Relaxed structures: Fd-3m Ge(111) on Pnma YF3(101)

4 cells of Ge(111) on 1 of YF3(101), with [1-21] along [010]; the film is strained by −1.4% and −3.7% in the plane and +1.5% along its normal. The learned potential PET-MAD placed the film on the substrate, for up to three pairs of terminations. DFT then relaxed up to 6 Å on each side of the interface, with the rest of the substrate held and the rest of the film rigid, and the same atoms of each slab alone.

The strained slab of Fd-3m Ge(111) alone (Ge56H4), relaxed in r2SCAN+rVV10:
60
Lattice="6.835 0 0 0 7.7075 0 0 0 35.84" pbc="T T F"
Ge 1.752 2.858 6.594
Ge 1.752 6.711 6.593
Ge 5.302 0.93 7.647
Ge 5.302 4.784 7.647
Ge 0.86 0.931 7.816
Ge 0.86 4.784 7.816
Ge 3.894 2.857 7.877
Ge 3.894 6.711 7.877
Ge 0.444 0.931 10.302
Ge 0.444 4.785 10.302
Ge 3.885 2.858 10.378
Ge 3.885 6.712 10.378
Ge 2.709 0.931 11.205
Ge 6.158 2.858 11.204
Ge 2.709 4.785 11.205
Ge 6.158 6.712 11.204
Ge 2.725 0.931 13.648
Ge 6.143 2.858 13.648
Ge 2.725 4.784 13.648
Ge 6.143 6.711 13.648
Ge 4.988 0.931 14.513
Ge 1.571 2.858 14.513
Ge 4.988 4.785 14.513
Ge 1.571 6.712 14.513
Ge 5.004 0.931 16.963
Ge 1.586 2.858 16.963
Ge 5.004 4.784 16.963
Ge 1.586 6.711 16.963
Ge 0.431 0.931 17.828
Ge 3.849 2.858 17.828
Ge 0.431 4.785 17.828
Ge 3.849 6.712 17.828
Ge 0.447 0.931 20.278
Ge 3.865 2.858 20.278
Ge 0.447 4.784 20.278
Ge 3.865 6.711 20.278
Ge 2.71 0.931 21.143
Ge 6.127 2.858 21.143
Ge 2.71 4.785 21.143
Ge 6.127 6.712 21.143
Ge 2.713 0.931 23.59
Ge 6.13 2.857 23.59
Ge 2.713 4.784 23.59
Ge 6.13 6.711 23.59
Ge 4.974 0.932 24.455
Ge 1.556 2.859 24.455
Ge 4.974 4.786 24.455
Ge 1.556 6.713 24.455
Ge 4.981 0.937 26.898
Ge 1.564 2.863 26.898
Ge 4.981 4.79 26.898
Ge 1.564 6.717 26.898
Ge 0.407 0.937 27.724
Ge 3.825 2.864 27.724
Ge 0.407 4.791 27.724
Ge 3.825 6.717 27.724
H 0.409 0.94 29.263
H 3.826 2.867 29.263
H 0.409 4.794 29.263
H 3.826 6.72 29.263
